Relaxed surfaces of HgSbAs (R3m)

Miller indices refer to the conventional cell with roughly a = 3.9 Å, c = 22.9 Å. A slab's termination, or an adsorbate's site, needn't be the most stable one. Unless it was free, the lattice is the bulk crystal's, which may come from another functional.

A (0001) slab (2 As, 2 Hg and 2 Sb atoms), relaxed in RPBE with the first 4 atoms held:
6
Lattice="3.8477 0 0 -1.9238 3.3322 0 0 0 25.4292" pbc="T T F"
Sb 0 0 2.917
As 0 2.221 4.443
Hg 1.924 1.111 10.043
Sb 0 2.221 12.886
As 1.924 1.111 14.424
Hg 0 0 19.777

A (0001) slab with N added as an adsorbate (6 As, 6 Hg, 1 N and 6 Sb atoms), relaxed in RPBE with the first 12 atoms held:
19
Lattice="0 6.6644 0 -5.7715 3.3322 0 0 0 25.4292" pbc="T T F"
Hg 0 0 3.147
Hg -1.924 3.332 3.147
Hg -3.848 6.664 3.147
As -1.924 1.111 8.519
As -3.848 4.443 8.519
As 0 4.443 8.519
Sb -3.848 2.221 10.043
Sb 0 2.221 10.043
Sb -1.924 5.554 10.043
Hg -1.924 1.111 12.886
Hg -3.848 4.443 12.886
Hg 0 4.443 12.886
As -5.74 6.389 18.421
As -1.955 6.389 18.421
As -3.848 3.013 19.168
Sb -0.311 1.016 20.11
Sb -1.613 4.348 20.11
Sb -3.848 6.744 20.417
N -3.848 8.751 20.741

A (0001) slab with N added as an adsorbate (6 As, 6 Hg, 1 N and 6 Sb atoms), relaxed in RPBE with the first 12 atoms held:
19
Lattice="0 6.6644 0 -5.7715 3.3322 0 0 0 25.4292" pbc="T T F"
Hg 0 0 3.147
Hg -1.924 3.332 3.147
Hg -3.848 6.664 3.147
As -1.924 1.111 8.519
As -3.848 4.443 8.519
As 0 4.443 8.519
Sb -3.848 2.221 10.043
Sb 0 2.221 10.043
Sb -1.924 5.554 10.043
Hg -1.924 1.111 12.886
Hg -3.848 4.443 12.886
Hg 0 4.443 12.886
As -2.129 5.672 18.141
As -0.414 1.91 18.8
As -3.785 2.735 18.8
N -1.175 5.121 19.675
Sb -3.937 6.716 19.734
Sb -1.825 3.322 20.572
Sb -5.713 9.916 20.572

A (0001) slab (6 As, 6 Hg and 6 Sb atoms), relaxed in RPBE with the first 12 atoms held:
18
Lattice="0 6.6644 0 -5.7715 3.3322 0 0 0 25.4292" pbc="T T F"
Hg 0 0 3.147
Hg -1.924 3.332 3.147
Hg -3.848 6.664 3.147
As -1.924 1.111 8.519
As -3.848 4.443 8.519
As 0 4.443 8.519
Sb -3.848 2.221 10.043
Sb 0 2.221 10.043
Sb -1.924 5.554 10.043
Hg -1.924 1.111 12.886
Hg -3.848 4.443 12.886
Hg 0 4.443 12.886
As -3.93 2.278 18.679
As -0.09 2.264 18.679
As -1.994 5.594 18.651
Sb -2.006 3.393 20.206
Sb -3.918 6.705 20.184
Sb -0.094 6.705 20.206

A (0001) slab with O added as an adsorbate (6 As, 6 Hg, 1 O and 6 Sb atoms), relaxed in RPBE with the first 12 atoms held:
19
Lattice="0 6.6644 0 -5.7715 3.3322 0 0 0 25.4292" pbc="T T F"
Hg 0 0 3.147
Hg -1.924 3.332 3.147
Hg -3.848 6.664 3.147
As -1.924 1.111 8.519
As -3.848 4.443 8.519
As 0 4.443 8.519
Sb -3.848 2.221 10.043
Sb 0 2.221 10.043
Sb -1.924 5.554 10.043
Hg -1.924 1.111 12.886
Hg -3.848 4.443 12.886
Hg 0 4.443 12.886
As -5.671 6.269 18.488
As -4.417 8.441 18.488
As -2.225 5.727 18.637
Sb -1.834 3.615 20.255
Sb -0.2 6.445 20.255
Sb -3.914 6.703 20.433
O -0.654 4.82 21.404

A (0001) slab with O added as an adsorbate (6 As, 6 Hg, 1 O and 6 Sb atoms), relaxed in RPBE with the first 12 atoms held:
19
Lattice="0 6.6644 0 -5.7715 3.3322 0 0 0 25.4292" pbc="T T F"
Hg 0 0 3.147
Hg -1.924 3.332 3.147
Hg -3.848 6.664 3.147
As -1.924 1.111 8.519
As -3.848 4.443 8.519
As 0 4.443 8.519
Sb -3.848 2.221 10.043
Sb 0 2.221 10.043
Sb -1.924 5.554 10.043
Hg -1.924 1.111 12.886
Hg -3.848 4.443 12.886
Hg 0 4.443 12.886
As -5.699 6.487 18.479
As -1.997 6.487 18.479
As -3.848 3.074 19.123
Sb -0.249 1.026 20.099
Sb -1.674 4.358 20.099
Sb -3.848 6.769 20.428
O -3.848 8.762 20.699

A (0001) slab with O added as an adsorbate (6 As, 6 Hg, 1 O and 6 Sb atoms), relaxed in RPBE with the first 12 atoms held:
19
Lattice="0 6.6644 0 -5.7715 3.3322 0 0 0 25.4292" pbc="T T F"
Hg 0 0 3.147
Hg -1.924 3.332 3.147
Hg -3.848 6.664 3.147
As -1.924 1.111 8.519
As -3.848 4.443 8.519
As 0 4.443 8.519
Sb -3.848 2.221 10.043
Sb 0 2.221 10.043
Sb -1.924 5.554 10.043
Hg -1.924 1.111 12.886
Hg -3.848 4.443 12.886
Hg 0 4.443 12.886
As -0.049 2.25 18.345
As -2.173 5.932 18.333
As -4.3 8.912 18.333
Sb -2.179 3.479 19.419
Sb -4.093 6.811 20.018
Sb -0.249 6.804 20.018
O -2.199 3.491 21.279

A (0001) slab (6 As, 6 Hg and 6 Sb atoms), relaxed in RPBE with the first 12 atoms held:
18
Lattice="0 6.6644 0 -5.7715 3.3322 0 0 0 25.4292" pbc="T T F"
Hg 0 0 3.147
Hg -1.924 3.332 3.147
Hg -3.848 6.664 3.147
As -1.924 1.111 8.519
As -3.848 4.443 8.519
As 0 4.443 8.519
Sb -3.848 2.221 10.043
Sb 0 2.221 10.043
Sb -1.924 5.554 10.043
Hg -1.924 1.111 12.886
Hg -3.848 4.443 12.886
Hg 0 4.443 12.886
As -2.262 5.749 18.544
As -5.658 6.228 18.545
As -4.375 8.45 18.545
Sb -1.792 3.762 20.216
Sb -0.306 6.335 20.216
Sb -3.872 6.678 20.432

A (0001) slab with CO added as an adsorbate (6 As, 1 C, 6 Hg, 1 O and 6 Sb atoms), relaxed in RPBE with the first 12 atoms held:
20
Lattice="0 6.6644 0 -5.7715 3.3322 0 0 0 25.4292" pbc="T T F"
Hg 0 0 3.147
Hg -1.924 3.332 3.147
Hg -3.848 6.664 3.147
As -1.924 1.111 8.519
As -3.848 4.443 8.519
As 0 4.443 8.519
Sb -3.848 2.221 10.043
Sb 0 2.221 10.043
Sb -1.924 5.554 10.043
Hg -1.924 1.111 12.886
Hg -3.848 4.443 12.886
Hg 0 4.443 12.886
C -1.924 6.857 16.836
O -1.924 1.287 17.158
As -3.849 2.233 20.891
As -5.77 5.565 20.891
As -1.924 5.564 20.897
Sb -5.77 3.345 22.419
Sb -1.924 3.34 22.417
Sb -3.849 6.677 22.419

A (0001) slab (6 As, 6 Hg and 6 Sb atoms), relaxed in RPBE with the first 12 atoms held:
18
Lattice="0 6.6644 0 -5.7715 3.3322 0 0 0 25.4292" pbc="T T F"
Sb 0 0 2.917
Sb -1.924 3.332 2.917
Sb -3.848 6.664 2.917
As -3.848 2.221 4.443
As 0 2.221 4.443
As -1.924 5.554 4.443
Hg -1.924 1.111 10.043
Hg -3.848 4.443 10.043
Hg 0 4.443 10.043
Sb -3.848 2.221 12.886
Sb 0 2.221 12.886
Sb -1.924 5.554 12.886
As -1.923 1.111 14.421
As -3.848 4.443 14.421
As -0.001 4.443 14.42
Hg -4.937 7.293 18.592
Hg -1.276 0.753 21.082
Hg -3.214 4.06 21.082
